Relaxed structures: I41/a CaZnF4(001) on I-4 Cu2ZnSnS4(100)

2 cells of CaZnF4(001) on 1 of Cu2ZnSnS4(100), with [100] along [010]; the film is strained by +3.0% and +2.8% in the plane and −2.0% along its normal. The learned potential PET-MAD placed the film on the substrate, for up to three pairs of terminations. DFT then relaxed up to 6 Å on each side of the interface, with the rest of the substrate held and the rest of the film rigid, and the same atoms of each slab alone.

The interface (14 Ca, 18 Cu, 56 F, 36 S, 9 Sn and 23 Zn atoms), relaxed in r2SCAN+rVV10:
156
Lattice="5.3958 0 0 0 10.7689 0 0 0 57.6" pbc="T T F"
S 1.429 9.623 7.221
S 3.938 6.584 7.286
Sn 2.661 8.156 8.535
Cu 0.255 10.191 8.928
Zn 5.148 5.97 8.986
Cu 2.686 2.675 9.753
S 1.24 1.166 10.079
S 4.138 4.163 10.131
S 1.423 6.748 10.229
S 4.058 9.38 10.21
Cu 2.729 5.372 11.506
Cu 0.019 8.05 11.49
Zn 2.709 10.719 11.504
Sn 0.029 2.676 11.595
S 4.102 6.687 12.806
S 1.262 9.462 12.844
S 1.463 4.11 12.94
S 3.975 1.28 12.969
Cu 0 0 14.232
Cu 2.698 2.692 14.232
Zn 0 5.385 14.232
Sn 2.698 8.077 14.232
S 1.393 1.3 15.503
S 3.968 4.085 15.537
S 4.125 9.469 15.625
S 1.305 6.684 15.66
Zn 2.698 0 16.93
Sn 0 2.692 16.93
Cu 2.698 5.385 16.93
Cu 0 8.077 16.93
S 4.091 6.684 18.201
S 1.27 9.469 18.235
S 1.428 4.085 18.323
S 4.003 1.3 18.358
Cu 0 0 19.628
Cu 2.698 2.692 19.628
Zn 0 5.385 19.628
Sn 2.698 8.077 19.628
S 1.393 1.3 20.899
S 3.968 4.085 20.933
S 4.125 9.469 21.021
S 1.305 6.684 21.055
Zn 2.698 0 22.326
Sn 0 2.692 22.326
Cu 2.698 5.385 22.326
Cu 0 8.077 22.326
S 4.091 6.684 23.596
S 1.27 9.469 23.631
S 1.428 4.085 23.719
S 4.003 1.3 23.753
Cu 0 0 25.024
Cu 2.698 2.692 25.024
Zn 0 5.385 25.024
Sn 2.698 8.077 25.024
S 1.384 1.31 26.292
S 3.983 4.072 26.321
S 1.3 6.669 26.447
S 4.103 9.501 26.413
Zn 2.721 0.084 27.747
Cu 2.646 5.311 27.691
Cu 5.356 8.059 27.666
Sn 0.021 2.705 27.751
S 4.058 6.644 28.916
S 1.254 9.473 28.921
S 3.957 1.431 29.236
S 1.503 4.011 29.192
Cu 5.075 10.475 30.075
Zn 0.04 5.394 30.295
Sn 2.68 8.082 30.305
Cu 2.939 2.993 30.618
F 4.374 4.341 31.525
S 1.162 6.817 31.718
S 3.851 9.562 31.69
F 3.754 1.874 32.394
F 1.751 3.93 32.379
F 1.056 10.763 32.652
Ca 5.317 3.162 33.349
Zn 2.74 0.557 33.374
Zn 2.284 5.598 33.38
Ca 0.312 8.878 33.622
F 3.723 4.668 34.278
F 1.757 1.988 34.429
F 2.023 7.418 34.4
F 3.917 10.195 34.519
F 1.068 4.768 34.934
F 4.702 7.506 35.123
F 4.532 2.073 35.179
F 1.245 10.059 35.257
Zn 0.139 0.676 36.085
Ca 2.801 3.294 36.059
Zn 0.135 6.068 36.107
Ca 2.923 8.709 36.118
F 4.157 5.048 36.986
F 1.578 6.935 37.048
F 1.544 1.595 37.078
F 4.223 10.424 37.104
F 4.179 2.345 37.802
F 1.573 4.249 37.805
F 4.179 7.729 37.802
F 1.573 9.633 37.805
Ca 2.874 0.606 38.765
Zn 0.176 3.298 38.769
Ca 2.874 5.99 38.765
Zn 0.176 8.683 38.769
F 1.144 1.913 39.729
F 4.605 4.686 39.729
F 1.144 7.297 39.729
F 4.605 10.07 39.729
F 3.841 1.912 40.476
F 1.907 4.685 40.476
F 3.841 7.296 40.476
F 1.907 10.07 40.476
Ca 0.176 0.605 41.44
Zn 2.873 3.297 41.437
Ca 0.176 5.99 41.44
Zn 2.873 8.681 41.437
F 1.481 2.344 42.403
F 4.27 4.249 42.399
F 1.481 7.728 42.403
F 4.27 9.633 42.399
F 4.271 1.557 43.156
F 1.481 5.037 43.152
F 4.271 6.941 43.156
F 1.481 10.422 43.152
Zn 2.873 0.606 44.12
Ca 0.176 3.298 44.115
Zn 2.873 5.991 44.12
Ca 0.176 8.683 44.115
F 1.907 1.994 45.079
F 3.842 4.605 45.08
F 1.907 7.378 45.079
F 3.842 9.989 45.08
F 4.616 2.035 45.87
F 1.135 4.565 45.869
F 4.616 7.419 45.87
F 1.135 9.95 45.869
Zn 0.176 0.606 46.775
Ca 2.873 3.299 46.837
Zn 0.176 5.991 46.775
Ca 2.873 8.683 46.837
F 1.616 1.522 47.682
F 4.134 5.074 47.684
F 1.616 6.906 47.682
F 4.134 10.458 47.684
F 4.163 2.333 48.64
F 1.587 4.264 48.642
F 4.163 7.717 48.64
F 1.587 9.649 48.642
Ca 2.873 0.607 49.416
Ca 2.873 5.992 49.416
Zn 0.175 3.301 49.623
Zn 0.175 8.686 49.623
F 1.314 1.976 50.37
F 4.436 4.631 50.371
F 1.314 7.36 50.37
F 4.436 10.015 50.371

The strained slab of I41/a CaZnF4(001) alone (14 Ca, 56 F and 14 Zn atoms), relaxed in r2SCAN+rVV10:
84
Lattice="5.3958 0 0 0 10.7689 0 0 0 32" pbc="T T F"
F 4.188 1.75 7.069
F 1.532 4.864 7.069
F 4.188 7.134 7.069
F 1.532 10.248 7.069
Zn 2.861 0.614 7.816
Zn 2.861 5.998 7.816
Ca 0.162 3.306 8.023
Ca 0.162 8.691 8.023
F 1.893 2.021 8.799
F 3.831 4.594 8.8
F 1.893 7.406 8.799
F 3.831 9.979 8.8
F 4.641 2.052 9.757
F 1.08 4.56 9.759
F 4.641 7.436 9.757
F 1.08 9.944 9.759
Ca 2.857 3.303 10.604
Ca 2.857 8.687 10.604
Zn 0.158 0.612 10.665
Zn 0.158 5.997 10.665
F 1.595 1.555 11.568
F 4.128 5.043 11.572
F 1.595 6.939 11.568
F 4.128 10.428 11.572
F 4.164 2.346 12.362
F 1.558 4.25 12.365
F 4.164 7.731 12.362
F 1.558 9.634 12.365
Ca 2.859 0.607 13.325
Zn 0.16 3.3 13.329
Ca 2.859 5.992 13.325
Zn 0.16 8.684 13.329
F 1.129 1.914 14.289
F 4.589 4.687 14.289
F 1.129 7.298 14.289
F 4.589 10.072 14.289
F 3.826 1.913 15.036
F 1.892 4.686 15.037
F 3.826 7.298 15.036
F 1.892 10.071 15.037
Ca 0.161 0.606 16
Zn 2.858 3.298 15.997
Ca 0.161 5.991 16
Zn 2.858 8.683 15.997
F 1.466 2.345 16.963
F 4.255 4.25 16.959
F 1.466 7.73 16.963
F 4.255 9.635 16.959
F 4.255 1.558 17.716
F 1.466 5.038 17.712
F 4.255 6.942 17.716
F 1.466 10.423 17.712
Zn 2.858 0.607 18.68
Ca 0.161 3.299 18.675
Zn 2.858 5.992 18.68
Ca 0.161 8.684 18.675
F 1.892 1.995 19.639
F 3.827 4.606 19.64
F 1.892 7.379 19.639
F 3.827 9.99 19.64
F 4.601 2.036 20.43
F 1.12 4.566 20.429
F 4.601 7.42 20.43
F 1.12 9.951 20.429
Zn 0.161 0.608 21.335
Zn 0.161 5.992 21.335
Ca 2.858 3.3 21.397
Ca 2.858 8.684 21.397
F 1.601 1.523 22.242
F 4.118 5.075 22.244
F 1.601 6.908 22.242
F 4.118 10.459 22.244
F 4.148 2.334 23.2
F 1.572 4.265 23.202
F 4.148 7.718 23.2
F 1.572 9.65 23.202
Ca 2.858 0.608 23.977
Ca 2.858 5.993 23.977
Zn 0.16 3.302 24.183
Zn 0.16 8.687 24.183
F 1.299 1.977 24.93
F 4.421 4.632 24.931
F 1.299 7.361 24.93
F 4.421 10.017 24.931

The interface (14 Ca, 18 Cu, 56 F, 36 S, 9 Sn and 23 Zn atoms), relaxed in r2SCAN+rVV10:
156
Lattice="5.3958 0 0 0 10.7689 0 0 0 56" pbc="T T F"
S 1.843 4.797 6.578
S 3.369 6.274 6.682
Sn 2.123 8.341 7.792
Zn 5.387 5.524 7.968
Cu 2.264 3.329 8.168
Cu 0.347 10.395 8.558
S 1.499 1.409 9.101
S 4.068 4.079 9.254
S 4.008 9.297 9.266
S 1.252 6.74 9.476
Cu 2.706 5.37 10.571
Zn 2.773 10.751 10.564
Sn 0.036 2.68 10.656
Cu 5.345 8.118 10.719
S 4.066 6.667 11.923
S 1.294 9.521 11.933
S 4.011 1.289 12.049
S 1.458 4.083 12.032
Cu 0 0 13.328
Cu 2.698 2.692 13.328
Zn 0 5.385 13.328
Sn 2.698 8.077 13.328
S 1.393 1.3 14.599
S 3.968 4.085 14.634
S 4.125 9.469 14.721
S 1.305 6.684 14.756
Zn 2.698 0 16.026
Sn 0 2.692 16.026
Cu 2.698 5.385 16.026
Cu 0 8.077 16.026
S 4.091 6.684 17.297
S 1.27 9.469 17.331
S 1.428 4.085 17.419
S 4.003 1.3 17.454
Cu 0 0 18.724
Cu 2.698 2.692 18.724
Zn 0 5.385 18.724
Sn 2.698 8.077 18.724
S 1.393 1.3 19.995
S 3.968 4.085 20.029
S 4.125 9.469 20.117
S 1.305 6.684 20.152
Zn 2.698 0 21.422
Sn 0 2.692 21.422
Cu 2.698 5.385 21.422
Cu 0 8.077 21.422
S 4.091 6.684 22.693
S 1.27 9.469 22.727
S 4.003 1.3 22.85
S 1.428 4.085 22.815
Cu 0 0 24.12
Cu 2.698 2.692 24.12
Zn 0 5.385 24.12
Sn 2.698 8.077 24.12
S 1.403 1.259 25.378
S 3.979 4.062 25.411
S 1.293 6.718 25.547
S 4.117 9.494 25.526
Sn 5.39 2.634 26.801
Cu 2.726 5.405 26.765
Cu 0.09 8.187 26.835
Zn 2.66 10.742 26.848
S 4.074 6.802 27.969
S 1.44 4.06 28.086
S 3.911 1.32 28.29
S 1.28 9.511 28.312
Cu 2.979 3.092 29.348
Zn 5.3 5.378 29.264
Cu 5.209 10.692 29.392
Sn 2.725 8.013 29.653
S 1.569 6.213 30.627
S 4.392 4.02 30.787
F 4.372 8.354 30.808
F 4.479 0.286 31.386
F 1.926 9.172 31.431
F 1.778 2.915 31.588
Zn 2.715 4.533 32.225
Ca 0.049 2.057 32.546
Ca 0.258 7.545 32.594
Zn 3.137 10.241 32.576
F 1.847 0.673 33.354
F 1.976 5.927 33.471
F 3.893 8.693 33.485
F 3.755 3.285 33.585
F 4.46 0.541 34.127
F 4.69 6.16 34.155
F 1.204 8.717 34.23
F 1.014 3.228 34.263
Zn 0.093 4.679 35.133
Ca 2.789 2.006 35.154
Ca 2.86 7.294 35.15
Zn 0.124 10.033 35.193
F 1.516 0.238 36.093
F 1.503 5.614 36.122
F 4.137 9.068 36.124
F 4.137 3.723 36.155
F 4.131 1.007 36.864
F 1.525 2.911 36.868
F 4.131 6.392 36.864
F 1.525 8.295 36.868
Zn 0.128 1.961 37.832
Ca 2.826 4.653 37.827
Zn 0.128 7.345 37.832
Ca 2.826 10.037 37.827
F 1.097 0.575 38.792
F 4.557 3.348 38.791
F 1.097 5.959 38.792
F 4.557 8.733 38.791
F 3.793 0.574 39.539
F 1.859 3.347 39.539
F 3.793 5.958 39.539
F 1.859 8.732 39.539
Zn 2.825 1.959 40.499
Ca 0.128 4.652 40.503
Zn 2.825 7.344 40.499
Ca 0.128 10.036 40.503
F 1.433 1.006 41.466
F 4.222 2.911 41.462
F 1.433 6.391 41.466
F 4.222 8.296 41.462
F 4.223 0.219 42.218
F 1.433 3.699 42.215
F 4.223 5.603 42.218
F 1.433 9.084 42.215
Ca 0.129 1.96 43.178
Zn 2.826 4.653 43.182
Ca 0.129 7.345 43.178
Zn 2.826 10.037 43.182
F 1.859 0.656 44.142
F 3.794 3.267 44.142
F 1.859 6.04 44.142
F 3.794 8.651 44.142
F 4.568 0.697 44.933
F 1.087 3.227 44.931
F 4.568 6.082 44.933
F 1.087 8.612 44.931
Zn 0.128 4.653 45.838
Zn 0.128 10.037 45.838
Ca 2.825 1.961 45.899
Ca 2.825 7.345 45.899
F 1.568 0.184 46.745
F 4.086 3.736 46.746
F 1.568 5.569 46.745
F 4.086 9.12 46.746
F 4.116 0.995 47.703
F 1.539 2.926 47.705
F 4.116 6.379 47.703
F 1.539 8.311 47.705
Ca 2.825 4.654 48.479
Ca 2.825 10.038 48.479
Zn 0.127 1.963 48.686
Zn 0.127 7.348 48.686
F 1.267 0.638 49.432
F 4.388 3.293 49.434
F 1.267 6.022 49.432
F 4.388 8.678 49.434
